Relaxed point defects in CaCd2As2 (P-3m1)

Each is one defect in a periodic cell, named by the atoms that it adds and removes. Nearby atoms may have rearranged, and its site needn't be the most stable one. Unless it was free, the lattice is the bulk crystal's, which may come from another functional.

One Cd vacancy (As24Ca12Cd23), relaxed in r2SCAN:
59
Lattice="8.8169 0 -7.1965 -4.4085 7.6357 -7.1965 4.4085 7.6357 7.1965" pbc="T T T"
Cd 2.387 9.021 -9.975
Cd 6.427 9.007 -9.974
Cd 4.417 5.109 -9.811
As 2.216 6.412 -8.927
As 6.611 6.403 -8.932
As 4.41 10.18 -8.738
Ca 2.222 3.837 -7.202
Ca 4.419 7.639 -7.178
Ca 8.793 7.627 -7.18
Ca 0.008 7.661 -7.18
Ca 2.204 11.442 -7.178
Ca 6.606 11.459 -7.178
Ca 8.804 0.05 -7.148
Ca 6.665 3.804 -7.148
As 6.641 1.289 -5.486
As 0.011 5.083 -5.489
As 4.419 5.087 -5.463
As 8.82 5.057 -5.486
As -2.232 8.922 -5.486
As 8.816 12.735 -5.463
As 2.218 8.902 -5.447
As 6.613 8.921 -5.447
As 4.399 12.718 -5.447
Cd 4.439 2.502 -4.593
Cd -2.181 6.408 -4.593
Cd 6.668 6.352 -4.578
Cd -0.034 10.139 -4.578
Cd 6.595 14.05 -4.578
Cd 2.212 6.352 -4.545
Cd 4.41 10.18 -4.536
Cd 8.824 10.191 -4.545
Cd 8.825 4.875 -2.778
Cd 2.228 1.286 -2.632
Cd -0.022 5.101 -2.631
Cd 4.423 5.074 -2.615
Cd 2.178 8.911 -2.602
Cd 6.625 8.881 -2.602
Cd 11.024 8.881 -2.631
Cd -0.019 12.722 -2.615
Cd 4.427 12.748 -2.602
As 0.002 2.544 -1.741
As 4.447 2.527 -1.736
As 6.652 6.328 -1.731
As 10.988 6.339 -1.736
As 2.201 6.35 -1.706
As -0.046 10.165 -1.731
As 4.41 10.18 -1.701
As 8.831 10.182 -1.706
As 2.198 14.007 -1.706
Ca 2.169 3.78 0.049
Ca 4.419 7.611 -0.005
Ca 8.838 7.616 0.017
Ca 2.18 11.457 -0.005
As 4.402 5.083 1.734
As 2.206 8.919 1.708
As 6.604 8.902 1.708
Cd 2.154 6.359 2.604
Cd 4.41 10.18 2.624
Cd 6.602 6.361 2.652
